Relaxed structures: Im-3m Nb(110) on P21/c LaVO4(001)

12 cells of Nb(110) on 2 of LaVO4(001), with [001] along [100]; the film is strained by +3.9% and +1.8% in the plane and −4.2% along its normal. The learned potential PET-MAD placed the film on the substrate, for up to three pairs of terminations. DFT then relaxed up to 6 Å on each side of the interface, with the rest of the substrate held and the rest of the film rigid, and the same atoms of each slab alone.

The interface (La24Nb60O96V24), relaxed in r2SCAN+rVV10:
204
Lattice="6.707 0 0 0 14.5158 0 0 0 43.2" pbc="T T F"
O 3.799 4.621 6.58
O 3.799 11.879 6.58
O 3.355 1.456 7.172
O 3.355 8.714 7.172
O 1.444 6.176 7.25
O 1.444 13.434 7.25
V 2.485 4.872 7.616
V 2.485 12.13 7.616
O 1.301 3.582 7.803
O 1.301 10.84 7.803
La 5.758 4.83 7.991
O 5.638 7.222 8.03
La 5.758 12.088 7.991
O 5.638 14.48 8.03
La 1.194 1.166 8.34
La 1.194 8.424 8.34
V 4.459 1.186 8.374
V 4.459 8.444 8.374
O 5.48 2.527 8.771
O 5.48 9.785 8.771
O 3.42 5.187 9.034
O 3.42 12.445 9.034
O 3.435 0.877 9.715
O 3.435 8.135 9.715
O 1.069 6.583 9.995
O 1.069 13.841 9.995
O 5.733 4.795 10.522
O 5.733 12.053 10.522
O 0.88 2.116 10.575
O 0.88 9.374 10.575
V 6.675 6.089 11.17
V 6.675 13.347 11.17
La 3.283 6.136 11.264
La 3.283 13.394 11.264
O 3.135 3.654 11.505
O 3.135 10.912 11.505
O 5.528 0.034 11.585
O 5.528 7.292 11.585
La 5.341 2.502 11.663
La 5.341 9.759 11.663
V 1.964 2.448 11.848
V 1.964 9.706 11.848
O 2.899 1.128 12.414
O 1.052 5.652 12.39
O 2.899 8.386 12.414
O 1.052 12.91 12.39
O 0.87 2.857 13.074
O 0.87 10.115 13.074
O 5.294 4.401 13.294
O 5.294 11.659 13.294
O 5.112 1.606 13.978
O 3.265 6.13 13.954
O 5.112 8.864 13.978
O 3.265 13.388 13.954
V 4.216 4.827 14.536
V 4.216 12.085 14.536
La 0.826 4.766 14.697
La 0.826 12.023 14.697
O 0.661 7.24 14.839
O 0.661 14.497 14.839
O 3.056 3.611 14.917
O 3.056 10.869 14.917
La 2.89 1.137 15.06
La 2.89 8.395 15.06
V 6.207 1.198 15.221
V 6.207 8.456 15.221
O 0.452 2.501 15.803
O 5.312 5.235 15.779
O 0.452 9.759 15.803
O 5.312 12.493 15.779
O 5.13 0.772 16.463
O 5.13 8.03 16.463
O 2.847 6.486 16.683
O 2.847 13.744 16.683
O 0.817 4.757 17.343
O 0.817 12.015 17.343
O 2.665 2.023 17.367
O 2.665 9.281 17.367
V 1.769 6.06 17.925
V 1.769 13.318 17.925
La 5.086 6.121 18.086
La 5.086 13.379 18.086
O 4.921 3.647 18.229
O 4.921 10.905 18.229
O 0.608 0.018 18.307
O 0.608 7.276 18.307
La 0.443 2.492 18.45
La 0.443 9.75 18.45
V 3.76 2.431 18.61
V 3.76 9.689 18.61
O 4.712 1.128 19.192
O 2.865 5.652 19.168
O 4.712 8.386 19.192
O 2.865 12.91 19.168
O 2.682 2.857 19.852
O 2.682 10.115 19.852
O 0.4 4.401 20.072
O 0.4 11.659 20.072
O 5.077 6.13 20.733
O 5.077 13.388 20.733
O 0.217 1.606 20.756
O 0.217 8.864 20.756
V 6.017 4.808 21.297
V 6.027 12.074 21.292
La 2.671 4.825 21.469
La 2.69 12.086 21.465
O 2.577 7.287 21.591
O 2.499 0.009 21.673
O 4.872 3.593 21.706
O 4.893 10.856 21.697
V 1.352 1.259 21.943
V 1.441 8.528 21.894
La 4.83 8.352 22.011
La 4.715 1.128 22.072
O 2.311 2.584 22.47
O 0.39 5.209 22.54
O 2.438 9.817 22.497
O 0.431 12.434 22.542
O 0.453 8.125 23.218
O 0.34 0.999 23.308
O 4.695 6.204 23.72
O 4.707 13.818 23.746
O 2.28 4.93 24.2
O 2.53 12.256 24.241
O 4.267 2.038 24.332
O 4.784 9.161 24.3
La 0.27 6.275 24.741
La 0.125 13.422 24.687
La 1.928 2.626 24.891
La 2.511 9.791 24.916
V 3.63 5.768 25.05
V 3.449 13.467 25.07
O 2.167 0.176 25.349
O 2.63 7.276 25.402
V 5.154 2.531 25.749
V 5.734 9.778 25.697
O 0.346 11.108 25.897
O 3.887 4.055 26.043
O 0.38 8.549 26.076
O 6.508 1.203 26.224
O 6.669 4 26.209
O 4.188 10.818 26.206
O 5.025 6.536 26.352
O 5.004 13.183 26.358
Nb 1.767 0.224 27.46
Nb 3.166 7.281 27.462
Nb 3.414 12.323 27.579
Nb 5.175 0.288 27.693
Nb 5.024 4.884 27.69
Nb 1.2 9.822 27.734
Nb 6.578 12.261 27.745
Nb 3.476 2.545 27.767
Nb 1.532 4.985 27.783
Nb 6.341 7.421 27.76
Nb 0.124 2.586 27.918
Nb 4.504 9.683 27.941
Nb 3.319 0.136 29.91
Nb 3.262 4.997 29.946
Nb 1.518 7.394 29.917
Nb 6.526 9.83 29.933
Nb 1.58 12.308 29.909
Nb 4.917 12.258 29.95
Nb 0 0.141 29.974
Nb 1.701 2.573 30.01
Nb 5.005 2.559 30.018
Nb 6.655 5.006 29.988
Nb 4.835 7.369 30.016
Nb 3.073 9.842 30.053
Nb 1.575 0.156 32.181
Nb 4.928 0.156 32.181
Nb 3.252 2.575 32.181
Nb 6.605 2.575 32.181
Nb 1.575 4.995 32.181
Nb 4.928 4.995 32.181
Nb 3.252 7.414 32.181
Nb 6.605 7.414 32.181
Nb 1.575 9.833 32.181
Nb 4.928 9.833 32.181
Nb 3.252 12.253 32.181
Nb 6.605 12.253 32.181
Nb 3.249 0.158 34.447
Nb 6.603 0.158 34.447
Nb 1.573 2.577 34.447
Nb 4.926 2.577 34.447
Nb 3.249 4.996 34.447
Nb 6.603 4.996 34.447
Nb 1.573 7.415 34.447
Nb 4.926 7.415 34.447
Nb 3.249 9.835 34.447
Nb 6.603 9.835 34.447
Nb 1.573 12.254 34.447
Nb 4.926 12.254 34.447
Nb 1.566 0.158 36.584
Nb 4.919 0.158 36.584
Nb 3.242 2.578 36.584
Nb 6.596 2.578 36.584
Nb 1.566 4.997 36.584
Nb 4.919 4.997 36.584
Nb 3.242 7.416 36.584
Nb 6.596 7.416 36.584
Nb 1.566 9.835 36.584
Nb 4.919 9.835 36.584
Nb 3.242 12.255 36.584
Nb 6.596 12.255 36.584

The strained slab of Im-3m Nb(110) alone (Nb60), relaxed in r2SCAN+rVV10:
60
Lattice="6.707 0 0 0 14.5158 0 0 0 22.4" pbc="T T F"
Nb 1.463 0.067 6.845
Nb 4.816 0.067 6.845
Nb 3.141 2.479 6.845
Nb 6.493 2.479 6.844
Nb 1.465 4.902 6.848
Nb 4.819 4.897 6.848
Nb 3.143 7.328 6.845
Nb 6.497 7.327 6.845
Nb 1.466 9.735 6.844
Nb 4.821 9.732 6.845
Nb 3.141 12.16 6.848
Nb 6.495 12.158 6.848
Nb 3.147 0.063 8.962
Nb 6.501 0.062 8.962
Nb 1.471 2.483 8.962
Nb 4.824 2.482 8.963
Nb 3.149 4.901 8.962
Nb 6.502 4.901 8.962
Nb 1.473 7.321 8.963
Nb 4.826 7.32 8.963
Nb 3.149 9.74 8.962
Nb 6.503 9.739 8.963
Nb 1.472 12.159 8.962
Nb 4.825 12.159 8.961
Nb 1.48 0.062 11.202
Nb 4.834 0.062 11.202
Nb 3.157 2.482 11.202
Nb 6.511 2.482 11.202
Nb 1.48 4.901 11.202
Nb 4.834 4.901 11.202
Nb 3.157 7.32 11.202
Nb 6.511 7.32 11.202
Nb 1.48 9.739 11.202
Nb 4.834 9.739 11.202
Nb 3.157 12.159 11.202
Nb 6.511 12.159 11.202
Nb 3.155 0.064 13.469
Nb 6.509 0.064 13.469
Nb 1.478 2.483 13.469
Nb 4.832 2.483 13.469
Nb 3.155 4.902 13.469
Nb 6.509 4.902 13.469
Nb 1.478 7.322 13.469
Nb 4.832 7.322 13.469
Nb 3.155 9.741 13.469
Nb 6.509 9.741 13.469
Nb 1.478 12.16 13.469
Nb 4.832 12.16 13.469
Nb 1.471 0.064 15.605
Nb 4.825 0.064 15.605
Nb 3.148 2.484 15.605
Nb 6.502 2.484 15.605
Nb 1.471 4.903 15.605
Nb 4.825 4.903 15.605
Nb 3.148 7.322 15.605
Nb 6.502 7.322 15.605
Nb 1.471 9.742 15.605
Nb 4.825 9.742 15.605
Nb 3.148 12.161 15.605
Nb 6.502 12.161 15.605
